Relaxed crystal structures

Rb7Au5O2 (Immm), relaxed in r2SCAN:
{"group": "Immm", "cell": {"a": 5.683, "b": 9.343, "c": 16.55}, "sites": [["Rb", "2a", 0, 0, 0], ["Rb", "4h", 0, 0.2107, 0.5], ["Rb", "8l", 0, 0.278, 0.1668], ["Au", "2d", 0.5, 0, 0.5], ["Au", "4i", 0, 0, 0.3074], ["Au", "4j", 0.5, 0, 0.152], ["O", "4g", 0, 0.2849, 0]]}

RbAu (Pnma), relaxed in r2SCAN:
{"group": "Pnma", "cell": {"a": 8.984, "b": 4.856, "c": 6.594}, "sites": [["Rb", "4c", 0.1801, 0.25, 0.121], ["Au", "4c", 0.0327, 0.25, 0.61]]}

RbAu (I41/amd), relaxed in r2SCAN:
{"group": "I4_1/amd", "origin": 2, "cell": {"a": 4.832, "c": 24.769}, "sites": [["Rb", "8e", 0, 0.25, 0.1798], ["Au", "8e", 0, 0.25, 0.0329]]}

RbAu (P212121), relaxed in r2SCAN:
{"group": "P2_12_12_1", "cell": {"a": 6.297, "b": 6.759, "c": 12.891}, "sites": [["Rb", "4a", 0.3578, 0.9335, 0.0299], ["Rb", "4a", 0.1624, 0.6734, 0.3244], ["Au", "4a", 0.341, 0.1705, 0.2815], ["Au", "4a", 0.355, 0.4324, 0.1039]]}

RbAu (P-1), relaxed in r2SCAN:
{"group": "P-1", "cell": {"a": 6.311, "b": 6.578, "c": 6.906, "alpha": 105.32, "beta": 100.65, "gamma": 93.97}, "sites": [["Rb", "2i", 0.2394, 0.6651, 0.4611], ["Rb", "2i", 0.677, 0.8162, 0.1473], ["Au", "2i", 0.1978, 0.1106, 0.2906], ["Au", "2i", 0.8795, 0.3157, 0.0475]]}
